Computed properties of Li2CuTaS4 (P-42m)

Li2CuTaS4 was derived from Li2AgTaS4 (Cmm2; itself a constructed crystal) by replacing Ag by Cu.

HSE06: hybrid DFT (our DFT code), gave the structure
r2SCAN: meta-GGA DFT (our DFT code), relaxed for itself
LDA+SOC: plane-wave DFT (our DFT code), relaxed for itself
MACE-MPA-0: machine-learned potential, relaxed for itself

Computing times, on virtual CPUs of a shared Intel Xeon server
Method | k-points | One run
HSE06 (our DFT code) | 4×4×4 | 1.8 min on 2 CPUs
r2SCAN (our DFT code) | 4×4×4 | 59 s on 1 CPU
LDA+SOC (our DFT code) | 4×4×4 | 77 s on 1 CPU
MS2 (GPAW) | 4×4×4 | not given
TASK (VASP) | 4×4×4 | not given
Hartree-Fock (our DFT code) | 3×3×3 | 2.4 min on 1 CPU
HSE06+BSE (VASP) | 5×5×6 | not given
MACE-MPA-0 | n/a | under 1 s on 1 CPU
One run is the wall time to compute the 8-atom cell from scratch, at fixed geometry with those k-points, plus any analysis of its bands, orbitals and charges, which differs between methods. Semilocal runs correct the energies, forces and stresses of Hartree-Fock (our DFT code) for a coarse k-mesh, and a single run's time leaves them out. The time of a method with +BSE in its name includes its semilocal bands and screening, but not the run whose gap it borrows.

The formation energy's elemental references include the S8 molecule.

The crystal is tetragonal (P-42m). Its primitive cell in fractional coordinates:
a, b, c = 6.096, 6.096, 5.56 Å; α, β, γ = 90°, 90°, 90°
Li 0 0.5 0.9977
Li 0.5 0 0.9977
S 0.216 0.216 0.2329
S 0.784 0.784 0.2329
S 0.784 0.216 0.7625
S 0.216 0.784 0.7625
Cu 0 0 0.4977
Ta 0 0 0.9977

At 0 K, HSE06 finds no imaginary vibration at the zone centre.

Band gap (eV): HSE06 gives 3.38, r2SCAN gives 2.54
Formation energy (eV/atom): HSE06 gives −1.126, r2SCAN gives −1.151, LDA+SOC gives −1.039, MACE-MPA-0 gives −0.997
Volume per atom (Å³): HSE06 gives 25.83, r2SCAN gives 25.23, LDA+SOC gives 23.04, MACE-MPA-0 gives 26.40
Bulk modulus (GPa): MACE-MPA-0 gives 17
Harmonic-mean electron mass (m_e): r2SCAN gives 1.004
Shear modulus (GPa): MACE-MPA-0 gives 10
Debye temperature from elasticity (K): MACE-MPA-0 gives 206

In HSE06 the gap is indirect. Hartree-Fock typically makes a semiconductor's gap 5.9 eV too wide. Hartree-Fock in our DFT code disagrees on the band gap, giving 9.93 eV. mBJ in the program VASP has no result, as it failed a test of convergence. Excitons were added by the Bethe-Salpeter equation (HSE06+BSE, in VASP), on r2SCAN bands moved rigidly to the gap of HSE06. In tests, such excitons' binding energies lay 10 to 90% above those of published calculations. The ions are held still. In a polar crystal their screening weakens the real binding, at times severalfold if it is well under 1 eV. HSE06's gap is often 1 to 3 eV too narrow in a wide-gap crystal, and about 1 eV in a thin film, which puts the excitons too low by as much, and an index up to 15% too high. In HSE06+BSE, the lowest direct exciton's binding energy is 1.32 eV and the lowest bright exciton's energy is 2.68 eV. The binding energy counts from the smallest direct gap, and that exciton is dark or weak.